Relaxed structures: amorphous SiO2/HfO2 with an oxide layer of 50% Mo and 50% V

Each slab has the added oxide between SiO2 below and HfO2 above. Learned potentials melted, quenched and relaxed it. DFT then relaxed only its middle, for up to 12 steps.

A slab (Hf24Mo4O118Si24V4), relaxed in r2SCAN:
174
Lattice="10.5 0 0 0 10.5 0 0 0 30" pbc="T T F"
O 6.674 5.241 5.021
O 9.338 4.465 5.161
O 5.724 2.921 5.265
O 8.583 6.984 5.25
O 5.652 0.36 5.394
O 0.932 2.723 5.537
O 3.814 4.537 5.476
O 0.122 8.522 5.492
O 7.84 9.416 5.489
O 5.369 8.294 5.641
O 1.144 0.239 5.735
Si 5.435 4.437 5.72
Si 8.158 5.497 5.65
O 3.397 1.702 5.828
O 3.029 6.829 5.857
Si 9.041 8.372 5.907
Si 5.002 1.686 6.011
Si 0.051 3.935 6.115
Si 6.322 9.556 6.055
Si 1.845 1.586 6.238
O 1.177 5.092 6.337
Si 1.333 9.261 6.339
Si 2.759 5.348 6.439
O 2.973 9.179 6.382
Si 4.019 7.942 6.473
O 5.596 4.886 7.282
O 8.157 5.403 7.278
O 9.838 3.473 7.51
O 8.956 8.503 7.528
O 5.412 1.902 7.556
O 6.14 9.698 7.673
O 1.737 1.59 7.857
O 4.577 7.365 7.909
O 0.969 8.95 7.896
O 3.217 5.222 8.021
Si 8.679 4.283 8.328
Si 4.744 5.787 8.335
Si 9.995 9.21 8.541
O 9.903 0.354 8.59
O 7.448 3.324 8.786
Si 6.266 2.243 8.885
Si 0.798 1.091 9.113
Si 6.149 9.962 9.25
O 6.945 0.874 9.444
O 9.424 4.885 9.635
O 5.166 5.734 9.849
O 5.165 2.851 9.881
O 9.675 8.611 9.963
O 4.713 10.251 9.973
O 1.559 10.428 10.003
O 6.783 8.707 10.057
O 0.574 2.29 10.226
O 7.402 5.357 11.045
Si 8.99 5.339 11.121
O 2.863 3.067 11.163
Si 4.464 2.933 11.317
Si 5.843 5.595 11.308
O 9.848 6.633 11.547
Si 9.701 8.236 11.519
Si 1.462 2.401 11.605
Si 1.658 10.05 11.592
Si 4.569 10.412 11.603
Si 6.69 8.451 11.675
O 4.665 1.484 12.049
O 5.075 4.31 11.988
O 5.853 7.074 12.001
O 3.179 9.64 11.958
O 0.528 8.988 12.085
O 8.238 8.53 12.187
O 1.438 0.964 12.332
O 5.811 9.65 12.315
O 9.274 4.372 12.394
O 1.018 3.264 12.91
V 10.396 4.277 13.719
O 6.6 5.159 14.074
O 0.823 5.5 14.266
O 9.862 8.172 14.77
O 3.641 5.168 14.886
O 9.549 3.677 15.117
O 8.487 10.481 15.124
O 2.518 0.22 15.199
Mo 5.53 5.228 15.385
Mo 9.354 9.288 15.94
O 1.875 7.245 16.024
Mo 2.274 5.623 16.078
O 5.828 6.788 16.284
O 5.989 3.995 16.428
O 4.832 1.667 16.672
O 5.764 9.698 16.729
Mo 2.122 0.117 16.824
O 0.927 4.525 16.78
O 0.332 10.1 16.845
V 9.751 3.922 16.884
O 8.257 8.408 17.131
O 9.53 2.372 17.459
O 8.737 5.115 17.476
O 3.288 5.509 17.53
O 3.105 9.286 17.543
V 5.689 0.704 17.585
O 2.424 1.722 17.555
Hf 6.322 8.09 17.682
O 7.181 1.432 17.985
O 4.788 7.546 19.135
O 4.66 0.439 19.172
O 6.93 9.646 19.213
Hf 8.529 2.104 19.344
O 7.304 7.192 19.335
O 1.955 0.127 19.435
O 2.01 3.715 19.374
O 7.334 3.752 19.392
O 9.832 3.836 19.393
O 2.103 7.171 19.398
O 4.491 3.653 19.46
O 9.644 7.465 19.498
O 9.339 10.427 19.514
Hf 3.1 1.986 19.599
Hf 3.156 5.348 19.636
Hf 3.112 8.892 19.605
Hf 8.457 5.444 19.663
V 8.465 8.873 19.942
O 7.013 1.744 20.81
Hf 5.902 3.574 20.835
Hf 5.874 0.102 20.87
Hf 0.516 0.179 20.882
Hf 0.622 3.687 20.906
Hf 0.631 7.196 20.908
Hf 5.866 7.178 20.892
O 1.716 1.922 21.113
O 1.714 5.439 21.142
O 6.947 5.44 21.096
O 9.699 1.94 21.206
O 4.424 5.615 21.239
O 1.684 8.927 21.168
O 4.473 1.838 21.316
O 9.68 5.505 21.321
O 4.469 8.983 21.253
O 7.196 8.844 21.358
O 9.666 8.956 21.397
O 0.334 0.193 22.992
O 5.583 0.184 22.988
O 0.328 3.701 22.989
O 5.577 3.687 22.983
O 0.336 7.207 22.999
O 5.584 7.183 22.99
O 3.053 0.191 23.184
O 8.303 0.192 23.188
O 3.047 3.69 23.175
O 8.3 3.697 23.182
O 3.054 7.193 23.187
O 8.306 7.196 23.194
Hf 4.164 1.942 23.464
Hf 9.413 1.946 23.469
Hf 4.168 5.44 23.466
Hf 9.418 5.446 23.478
Hf 4.169 8.941 23.471
Hf 9.422 8.946 23.483
Hf 1.58 0.194 24.577
Hf 6.829 0.189 24.575
Hf 1.58 3.694 24.572
Hf 6.825 3.69 24.571
Hf 1.585 7.196 24.582
Hf 6.831 7.188 24.579
O 5.528 1.941 24.941
O 0.279 1.953 24.943
O 5.532 5.433 24.944
O 5.534 8.937 24.948
O 2.723 1.945 24.994
O 7.97 1.942 24.994
O 0.287 5.45 24.952
O 2.73 5.44 24.993
O 7.975 5.439 25.003
O 2.729 8.946 24.999
O 7.975 8.942 25.005
O 0.285 8.954 24.963

A slab (Hf24Mo4O118Si24V4), relaxed in r2SCAN:
174
Lattice="10.5 0 0 0 10.5 0 0 0 30" pbc="T T F"
O 9.456 5.36 5.066
O 6.75 5.894 5.087
O 4.896 7.964 5.061
O 4.37 0.25 5.362
O 1.628 4.806 5.448
O 0.571 7.324 5.362
O 4.18 5.397 5.519
O 2.514 9.02 5.463
Si 5.356 6.507 5.68
O 6.089 2.103 5.828
O 3.513 2.834 5.807
Si 0.357 5.767 5.801
Si 4.083 9.208 5.786
O 0.042 10.028 5.816
Si 8.049 5.33 5.892
Si 1.043 8.726 6.022
Si 3.06 4.377 6.12
Si 4.574 1.642 6.18
O 7.927 3.803 6.401
O 8.487 1.21 6.597
Si 7.349 2.369 6.809
Si 9.803 0.37 7.02
O 8.207 6.273 7.213
O 5.62 6.753 7.263
O 0.142 5.611 7.422
O 4.476 9.098 7.367
O 1.114 8.47 7.614
O 0.369 1.413 7.724
O 2.906 4.525 7.744
O 4.504 1.344 7.784
O 9.441 9.755 8.148
Si 4.758 7.742 8.2
O 6.78 2.412 8.345
Si 9.351 6.058 8.327
O 3.315 7.041 8.367
Si 0.017 8.71 8.772
Si 3.007 5.575 8.949
Si 5.549 1.557 8.984
O 9.619 7.416 9.109
Si 0.425 1.942 9.284
O 0.977 3.476 9.286
O 9.077 4.916 9.422
O 6.178 0.181 9.569
O 5.487 7.939 9.615
O 4.234 5.126 9.919
O 1.721 5.855 9.889
O 9.535 2.429 10.097
O 4.75 2.245 10.231
Si 10.148 3.969 10.159
O 0.776 8.991 10.153
O 1.188 1.033 10.385
O 3.269 8.386 10.884
Si 4.838 8.098 11.095
Si 6.582 10.437 11.123
O 8.018 9.745 11.302
Si 1.754 8.577 11.371
O 0.188 4.676 11.534
Si 4.391 5.223 11.532
Si 1.486 5.677 11.492
O 6.581 1.426 11.831
Si 5.282 2.413 11.76
O 5.513 9.39 11.79
O 4.998 6.691 11.907
Si 0.957 0.765 11.989
O 5.374 4.023 12.019
O 2.863 5.043 12.128
O 1.281 7.181 12.067
O 1.739 9.876 12.354
O 9.956 0.568 12.524
O 1.511 2.085 12.786
O 4.351 1.836 12.965
O 9.257 7.952 13.007
Mo 8.828 9.585 13.011
O 7.56 9.848 14.109
O 0.852 4.617 14.297
Mo 1.49 3.054 14.389
Si 4.517 2.163 14.542
O 5.974 2.961 14.717
O 10.196 9.63 14.798
O 3.283 3.143 14.94
O 4.142 6.118 14.96
O 1.617 7.753 15.077
O 4.595 0.906 15.518
O 0.568 2.221 15.528
Mo 3.314 7.336 15.789
O 4.28 8.794 15.937
O 8.066 1.4 16.021
V 7.094 2.827 16.027
Mo 0.545 8.9 16.113
O 7.978 4.314 16.331
O 1.921 9.873 16.714
Hf 3.887 0.155 17.194
O 10.268 7.696 17.184
V 7.944 0.149 17.336
O 6.914 6.846 17.316
O 6.585 9.612 17.308
O 9.436 10.009 17.271
O 6.221 2.557 17.376
O 2.979 6.87 17.459
O 2.86 1.725 17.627
V 7.732 5.453 17.699
O 4.273 9.121 18.726
O 6.739 4.744 18.829
O 8.986 5.841 18.837
Hf 6.125 8.105 18.816
O 7.79 0.737 18.998
O 4.836 1.01 19.083
O 1.199 8.93 19.175
O 8.589 3.055 19.303
O 4.598 3.524 19.339
O 0.951 3.643 19.292
O 1.197 6.426 19.3
O 8.109 8.46 19.311
Hf 2.757 2.498 19.438
O 4.759 6.656 19.37
Hf 10.038 7.707 19.378
O 0.87 1.304 19.475
Hf 6.324 2.454 19.537
Hf 2.865 7.636 19.474
V 10.071 2.621 20.014
O 6.181 9.112 20.644
Hf 4.761 5.078 20.691
Hf 8.089 5.079 20.742
Hf 8.03 10.079 20.727
Hf 1.142 10.256 20.711
Hf 4.57 10.327 20.702
Hf 1.2 5.106 20.765
O 2.881 4.02 20.929
O 9.887 9.215 20.892
O 2.93 9.154 20.955
O 2.929 1.219 21.08
O 6.486 3.788 21.08
O 6.592 6.348 21.146
O 9.822 6.458 21.141
O 6.415 1.122 21.164
O 9.664 1.26 21.165
O 9.956 3.869 21.243
O 2.924 6.466 21.184
O 1.15 0.042 22.829
O 4.66 0.043 22.831
O 8.151 0.041 22.834
O 1.15 5.293 22.829
O 4.657 5.293 22.831
O 8.151 5.29 22.833
O 1.15 2.566 23.022
O 4.652 2.568 23.024
O 8.149 2.566 23.03
O 1.152 7.817 23.021
O 4.654 7.817 23.025
O 8.152 7.816 23.027
Hf 2.902 1.454 23.313
Hf 6.401 1.45 23.318
Hf 9.9 1.451 23.316
Hf 2.903 6.703 23.313
Hf 6.403 6.701 23.317
Hf 9.901 6.702 23.315
Hf 1.151 4.037 24.411
Hf 4.652 4.037 24.414
Hf 8.151 4.037 24.416
Hf 1.154 9.287 24.412
Hf 4.655 9.287 24.414
Hf 8.154 9.286 24.416
O 2.903 0.08 24.782
O 6.402 0.077 24.792
O 9.902 0.079 24.789
O 2.9 2.889 24.837
O 6.399 2.886 24.844
O 9.902 2.889 24.841
O 2.901 5.329 24.783
O 6.401 5.327 24.79
O 9.9 5.329 24.788
O 2.903 8.139 24.839
O 6.403 8.136 24.843
O 9.905 8.139 24.839

A slab (Hf24Mo4O118Si24V4), relaxed in r2SCAN:
174
Lattice="10.5 0 0 0 10.5 0 0 0 30" pbc="T T F"
O 3.771 7.743 5
O 9.585 5.311 5.104
O 9.465 2.635 5.227
O 9.933 0.17 5.278
O 1.26 6.575 5.277
O 5.697 9.625 5.281
O 1.648 9.165 5.378
O 7.476 1.032 5.641
Si 2.315 7.725 5.696
O 9.752 8.157 5.657
Si 10.224 6.617 5.842
O 6.062 6.858 5.771
Si 5.131 8.196 5.787
Si 9.016 1.282 5.995
O 4.958 1.707 5.977
Si 9.757 3.975 6.032
Si 0.182 9.459 5.994
Si 6.038 0.501 6.104
O 5.662 4.224 6.346
O 0.708 3.971 6.749
Si 4.71 3.021 6.915
O 3.136 3.356 6.943
Si 5.891 5.716 6.945
O 8.655 4.036 7.22
O 2.402 7.455 7.306
O 9.818 6.382 7.413
O 4.741 8.423 7.358
O 9.345 1.273 7.615
O 0.458 9.829 7.57
O 6.136 0.165 7.663
Si 1.774 3.389 7.814
O 4.539 5.926 7.837
O 7.151 5.95 7.934
Si 8.667 5.42 8.054
Si 3.788 7.325 8.113
O 1.317 1.88 8.245
Si 0.189 0.711 8.404
O 5.104 2.772 8.46
O 2.014 4.468 9.041
Si 5.988 10.42 9.242
O 4.386 10.146 9.546
O 9.09 5.248 9.572
O 3.162 7.06 9.597
O 0.108 0.349 9.963
O 6.437 1.307 9.998
Si 5.308 2.466 10.011
Si 2.333 5.709 10.095
O 6.794 9.35 10.191
O 0.864 6.197 10.646
O 5.735 3.838 10.682
O 4.043 1.836 10.844
Si 9.834 5.655 10.94
Si 3.91 0.21 11.015
O 3.407 5.134 11.205
Si 0.873 0.515 11.392
O 2.365 10.363 11.377
Si 4.968 4.898 11.619
O 5.968 6.158 11.589
O 10.017 4.268 11.703
O 8.739 6.561 11.741
O 1.018 2.09 11.76
Si 6.586 9.566 11.832
O 5.036 10.097 12.043
O 7.636 0.12 12.492
Si 7.265 6.653 12.473
O 10.35 10.366 12.492
Si 10.473 3.04 12.572
O 6.918 8.226 12.642
O 9.148 2.175 12.89
Si 9.022 0.589 13.126
O 4.957 4.197 13.096
O 0.885 6.173 13.535
O 0.677 3.527 13.949
O 7.229 5.836 13.851
V 1.27 5.074 14.592
O 9.11 0.43 14.772
V 4.475 4.202 14.752
O 3.048 5.164 14.754
O 4.098 2.603 15.25
O 5.608 4.892 15.732
V 7.414 5.714 15.686
O 8.408 7.158 15.675
O 1.417 0.52 15.865
O 8.377 4.493 15.916
O 4.264 0.106 16.109
O 0.695 5.649 16.126
Mo 10.186 0.362 16.277
V 2.794 1.826 16.301
O 1.81 3.078 16.31
O 1.665 8.255 16.499
O 4.387 8.012 16.794
O 9.784 9.336 16.982
O 6.757 9.261 17.187
Mo 4.932 9.517 17.285
Mo 1.309 6.891 17.399
Hf 8.2 7.9 17.476
O 9.857 1.443 17.579
O 6.953 6.323 17.59
O 2.856 6.109 17.788
O 3.197 1.673 17.897
O 10.003 6.842 18.011
O 6.358 1.086 18.116
O 4.268 9.873 19.026
O 1.47 7.585 19.421
O 4.828 4.862 19.488
O 1.243 10.311 19.492
O 8.213 2.358 19.571
O 1.218 5.11 19.65
O 8.345 5.102 19.645
O 4.826 7.387 19.628
O 8.168 7.674 19.571
O 8.325 10.406 19.57
Mo 6.772 1.174 19.748
O 1.252 2.296 19.656
Hf 6.489 6.121 19.736
Hf 2.942 1.013 19.842
Hf 10.102 1.014 19.881
Hf 3.134 6.119 19.859
O 4.918 1.872 19.955
Hf 10.013 6.182 19.997
O 6.364 10.111 20.905
Hf 4.726 8.807 21.026
Hf 1.316 8.903 21.021
Hf 4.82 3.57 21.101
Hf 1.289 3.666 21.119
Hf 8.224 8.969 21.101
Hf 8.289 3.711 21.155
O 3.087 4.725 21.331
O 6.515 4.788 21.334
O 3.062 10.018 21.286
O 10.053 10.019 21.305
O 2.989 2.249 21.535
O 9.98 2.231 21.523
O 6.675 2.267 21.547
O 10.038 4.761 21.496
O 3.02 7.479 21.511
O 10.047 7.541 21.494
O 6.547 7.574 21.533
O 1.283 3.408 23.206
O 4.789 3.407 23.2
O 8.287 3.408 23.203
O 1.288 8.659 23.216
O 4.79 8.659 23.216
O 8.291 8.662 23.218
O 1.287 0.881 23.404
O 4.788 0.879 23.403
O 8.288 0.88 23.41
O 1.289 6.133 23.404
O 4.789 6.133 23.399
O 8.288 6.135 23.405
Hf 3.038 1.997 23.686
Hf 6.537 1.996 23.688
Hf 10.037 1.998 23.692
Hf 3.039 7.25 23.697
Hf 6.538 7.25 23.696
Hf 10.039 7.251 23.698
Hf 1.288 4.661 24.79
Hf 4.788 4.66 24.785
Hf 8.286 4.66 24.788
Hf 1.288 9.915 24.799
Hf 4.787 9.914 24.8
Hf 8.288 9.912 24.803
O 3.038 0.564 25.221
O 6.534 0.561 25.224
O 10.039 0.563 25.225
O 3.039 3.368 25.155
O 6.536 3.366 25.157
O 10.034 3.368 25.163
O 3.039 5.809 25.218
O 6.535 5.807 25.217
O 10.037 5.808 25.218
O 3.038 8.62 25.17
O 6.539 8.618 25.172
O 10.041 8.62 25.173

A slab (Hf24Mo4O118Si24V4), relaxed in r2SCAN:
174
Lattice="10.5 0 0 0 10.5 0 0 0 30" pbc="T T F"
O 0.125 0.099 5.029
O 0.422 7.996 5.087
O 2.744 9.601 5.236
O 8.546 9.056 5.333
O 8.246 1.367 5.454
Si 1.164 9.407 5.495
O 7.656 3.997 5.638
O 8.871 6.288 5.597
Si 9.131 0.048 5.736
Si 9.46 7.758 5.817
O 4.395 0.877 6.186
O 6.388 6.367 6.173
O 4.925 8.612 6.251
Si 7.792 2.586 6.444
Si 7.702 5.45 6.372
Si 3.871 9.848 6.421
O 3.899 6.18 6.894
Si 5.206 7.167 6.934
O 3.931 3.467 6.997
O 6.352 2.299 7.097
O 1.158 9.436 7.107
Si 4.771 2.083 7.229
O 9.299 10.493 7.366
O 9.624 7.905 7.452
O 8.867 2.793 7.655
Si 3.706 4.853 7.829
Si 10.282 9.322 7.913
O 7.91 5.144 7.978
O 3.472 9.816 8.009
O 2.251 5.004 8.528
O 5.641 7.363 8.499
O 4.45 1.598 8.742
Si 8.786 3.986 8.766
O 4.818 4.92 9.003
O 10.195 4.629 9.158
Si 3.754 0.253 9.252
O 10.404 9.528 9.513
Si 5.481 6.246 9.671
O 2.32 0.73 9.76
Si 1.194 4.691 9.766
O 7.902 3.418 9.998
O 4.703 10.026 10.317
O 1.41 3.188 10.357
O 6.691 5.627 10.554
O 4.52 7.015 10.696
Si 1.844 1.741 10.932
O 1.194 5.857 10.928
Si 6.953 4.12 11.113
Si 0.286 9.694 11.089
O 1.401 8.52 11.354
O 0.717 0.725 11.547
O 5.574 3.308 11.468
O 6.986 9.545 11.625
Si 5.429 9.935 11.745
O 3.145 2.078 11.849
Si 1.482 7.036 12.039
O 9.537 9.342 12.053
Si 4.415 7.231 12.283
Si 4.661 2.292 12.354
O 5.376 0.861 12.48
O 7.861 4.188 12.454
O 2.949 6.748 12.649
O 4.668 8.803 12.629
Si 8.109 9.088 12.703
O 8.609 1.466 12.849
O 7.899 7.496 12.965
O 0.085 3.379 13.077
O 5.504 6.326 13.054
Mo 8.963 3.013 13.428
O 0.621 7.142 13.425
O 4.515 2.794 13.89
Si 6.785 6.804 13.911
O 7.833 9.751 14.209
O 7.402 5.541 14.677
O 1.165 9.52 14.712
Si 1.05 7.858 14.845
O 6.29 7.856 15.026
O 8.444 3.247 15.196
O 0.017 1.448 15.309
Mo 3.822 3.473 15.445
O 2.01 3.907 15.387
O 4.49 4.998 15.393
O 2.492 7.405 15.413
Mo 6.727 9.574 15.728
O 5.927 0.658 15.758
O 2.732 1.22 15.861
O 10.334 7.706 15.88
Mo 1.128 0.372 15.984
V 8.006 4.772 16.104
O 9.978 5 16.236
O 5.053 9.094 16.644
V 1.011 4.474 16.743
O 4.452 2.706 16.905
O 6.795 4.214 16.99
Hf 3.634 7.599 17.042
Hf 4.307 0.511 17.235
O 7.97 6.407 17.156
O 7.722 9.456 17.154
O 1.973 5.721 17.421
O 2.836 9.562 17.379
O 4.883 6.195 17.55
O 0.563 0.044 17.65
O 0.984 3.11 17.731
Hf 9.756 7.241 17.709
Hf 6.526 6.013 18.602
O 0.979 7.862 18.596
O 5.583 0.408 18.785
O 10.187 5.62 18.769
O 3.061 1.044 19.01
O 3.301 7.787 19.141
O 6.162 7.961 19.208
Hf 1.875 9.571 19.234
O 8.463 0.854 19.273
O 3.078 4.336 19.297
O 8.843 8.203 19.32
O 7.702 4.604 19.398
Hf 7.156 9.679 19.49
Hf 1.773 2.706 19.611
Hf 1.723 5.988 19.572
O 0.405 1.264 20.244
O 0.744 4.168 20.396
O 5.453 5.943 20.44
Hf 9.239 4.807 20.539
Hf 4.511 0.909 20.622
O 5.493 2.645 20.609
V 9.258 1.112 20.726
Hf 4.605 7.861 20.689
O 0.353 9.197 20.725
Hf 4.424 4.266 20.785
O 0.265 6.654 20.963
V 9.717 7.989 20.954
O 3.071 9.701 20.968
O 5.682 9.708 20.976
O 8.69 2.701 21.139
O 3.01 2.586 21.222
O 3.001 6.264 21.195
O 8.36 9.897 21.213
O 8.308 6.461 21.256
O 4.212 1.003 22.818
O 9.464 1.004 22.83
O 4.212 4.51 22.823
O 9.464 4.506 22.831
O 4.212 8.002 22.82
O 9.465 8.001 22.83
O 1.685 1.003 23.016
O 6.937 1.004 23.02
O 1.683 4.506 23.01
O 6.938 4.505 23.02
O 1.682 8 23.016
O 6.936 8.004 23.022
Hf 2.801 2.755 23.298
Hf 8.055 2.754 23.31
Hf 2.803 6.254 23.303
Hf 8.054 6.256 23.314
Hf 2.8 9.752 23.3
Hf 8.052 9.754 23.312
Hf 0.22 1.002 24.411
Hf 5.463 1.003 24.404
Hf 0.22 4.503 24.412
Hf 5.466 4.504 24.408
Hf 0.218 8.001 24.414
Hf 5.462 8.004 24.408
O 1.367 2.756 24.827
O 4.17 2.755 24.772
O 6.611 2.754 24.832
O 9.424 2.754 24.785
O 1.367 6.249 24.834
O 4.168 6.263 24.781
O 6.61 6.252 24.836
O 9.422 6.26 24.791
O 1.368 9.751 24.833
O 4.169 9.755 24.773
O 6.611 9.754 24.836
O 9.425 9.755 24.783

A slab (Hf24Mo4O118Si24V4), relaxed in r2SCAN:
174
Lattice="10.5 0 0 0 10.5 0 0 0 30" pbc="T T F"
O 7.008 1.477 5.054
O 7.602 4.289 5.087
O 7.91 9.407 5.14
O 3.692 1.853 5.254
O 8.846 6.849 5.313
O 3.615 4.779 5.355
O 2.352 7.379 5.43
O 5.194 10.15 5.458
O 0.074 8.82 5.663
Si 6.789 10.482 5.699
Si 7.038 2.917 5.824
O 2.514 9.981 5.756
Si 9.007 8.393 5.865
Si 3.836 0.393 6.008
Si 3.943 3.288 6.009
Si 7.943 5.652 5.96
Si 2.973 6.073 6.177
Si 1.629 8.667 6.151
O 6.534 6.389 6.272
O 5.534 3.272 6.365
O 1.665 5.462 6.928
O 8.116 2.613 6.99
O 2.869 3.189 7.239
O 4.109 6.675 7.183
O 8.678 5.124 7.324
O 6.96 10.434 7.319
O 0.127 3.354 7.542
O 8.649 8.45 7.464
O 3.984 0.674 7.614
Si 5.672 6.67 7.603
Si 1.584 4.051 7.707
Si 9.042 3.619 7.838
O 1.655 8.47 7.777
Si 7.398 9.168 8.24
O 6.181 8.06 8.299
O 5.913 5.393 8.571
Si 3.781 0.792 9.178
O 1.757 4.425 9.252
Si 1.932 9.026 9.301
O 2.346 0.084 9.38
O 8.78 3.499 9.436
O 3.633 2.301 9.686
O 7.527 9.581 9.773
O 5.079 0.159 9.903
O 3.21 8.248 9.9
Si 5.734 5.262 10.193
O 0.709 8.971 10.379
O 4.481 6.185 10.565
Si 6.214 9.868 10.723
O 5.386 3.791 10.809
Si 1.542 4.571 10.818
O 7.039 5.892 10.928
Si 9.204 3.249 10.989
Si 4.006 2.953 11.117
Si 4.153 7.665 11.065
O 1.438 6.152 11.175
O 9.092 1.684 11.323
O 0.194 3.802 11.26
O 5.483 8.546 11.303
O 2.818 3.949 11.587
O 6.91 0.231 11.88
Si 0.551 9.499 11.928
O 8.223 3.949 12.059
O 4.045 1.739 12.189
O 9.495 9.843 12.193
Si 8.442 0.575 12.29
Si 7.671 5.438 12.348
O 1.602 0.129 12.417
Si 1.836 6.92 12.547
O 3.331 7.493 12.462
O 8.973 6.365 12.76
O 0.816 8.158 12.877
O 6.606 5.494 13.549
Mo 3.052 0.869 13.598
O 1.421 5.84 13.709
O 8.262 0.944 13.869
O 4.082 10.13 14.019
Mo 10.131 6.071 14.194
O 7.466 8.634 14.165
O 3.309 2.11 14.739
O 9.609 4.63 14.82
O 0.804 2.897 15.06
Mo 7.834 10.025 15.052
O 1.549 0.251 15.21
V 6.151 5.307 15.278
O 5.287 3.913 15.478
O 10.059 7.27 15.463
O 2.289 7.72 15.819
O 5.237 6.536 15.891
Hf 0.821 8.992 15.937
O 9.36 9.725 15.878
V 1.151 1.832 16.178
O 6.586 10.297 16.22
O 7.599 5.112 16.264
O 3.192 5.08 16.783
O 4.941 1.501 17.057
Hf 4.091 3.403 17.165
Hf 3.459 6.962 17.155
O 4.561 8.81 17.23
O 10.299 1.698 17.263
O 2.373 2.37 17.278
O 9.908 5.153 17.756
O 0.868 9.24 17.805
Mo 5.118 10.402 17.839
V 8.263 4.9 17.891
O 5.9 4.339 18.191
O 7.748 6.192 18.79
O 2.093 6.737 18.845
O 6.485 10.402 18.915
O 3.771 0.094 19.017
O 8.462 3.393 18.958
O 3.867 3.85 19.235
O 4.657 6.665 19.153
Hf 10.219 1.948 19.269
O 9.096 0.165 19.35
O 9.848 7.362 19.476
V 5.253 5.114 19.582
Hf 0.407 5.64 19.585
Hf 0.102 9.264 19.622
O 0.946 3.562 19.693
O 1.111 0.663 19.984
O 6.583 5.097 20.72
Hf 3.04 7.15 20.699
Hf 8.194 7.134 20.723
O 6.862 8.56 20.689
O 1.671 8.729 20.732
Hf 7.637 10.386 20.738
Hf 2.879 0 20.795
Hf 2.66 3.702 20.826
O 6.715 1.724 20.939
Hf 7.759 3.327 20.901
O 9.335 5.329 21.125
O 1.652 5.597 21.121
O 3.537 1.895 21.248
O 9.375 2.086 21.196
O 4.091 5.272 21.223
O 4.081 8.854 21.268
O 9.28 8.932 21.296
O 2.882 0.119 22.899
O 8.131 0.102 22.898
O 2.882 3.613 22.892
O 8.131 3.603 22.893
O 2.881 7.121 22.896
O 8.131 7.106 22.896
O 0.161 0.112 23.094
O 5.411 0.11 23.092
O 0.161 3.61 23.094
O 5.41 3.61 23.088
O 0.159 7.115 23.096
O 5.41 7.113 23.09
Hf 4.295 1.861 23.377
Hf 9.547 1.859 23.38
Hf 4.299 5.362 23.374
Hf 9.549 5.359 23.379
Hf 4.294 8.862 23.381
Hf 9.545 8.862 23.383
Hf 1.631 0.115 24.486
Hf 6.88 0.105 24.483
Hf 1.636 3.613 24.481
Hf 6.883 3.605 24.478
Hf 1.633 7.116 24.483
Hf 6.882 7.106 24.481
O 2.932 5.365 24.846
O 0.486 1.865 24.91
O 2.929 1.868 24.854
O 5.734 1.858 24.905
O 8.176 1.854 24.851
O 8.181 5.35 24.851
O 0.491 5.364 24.905
O 5.738 5.359 24.902
O 0.484 8.867 24.912
O 2.927 8.867 24.856
O 5.733 8.858 24.909
O 8.176 8.851 24.857
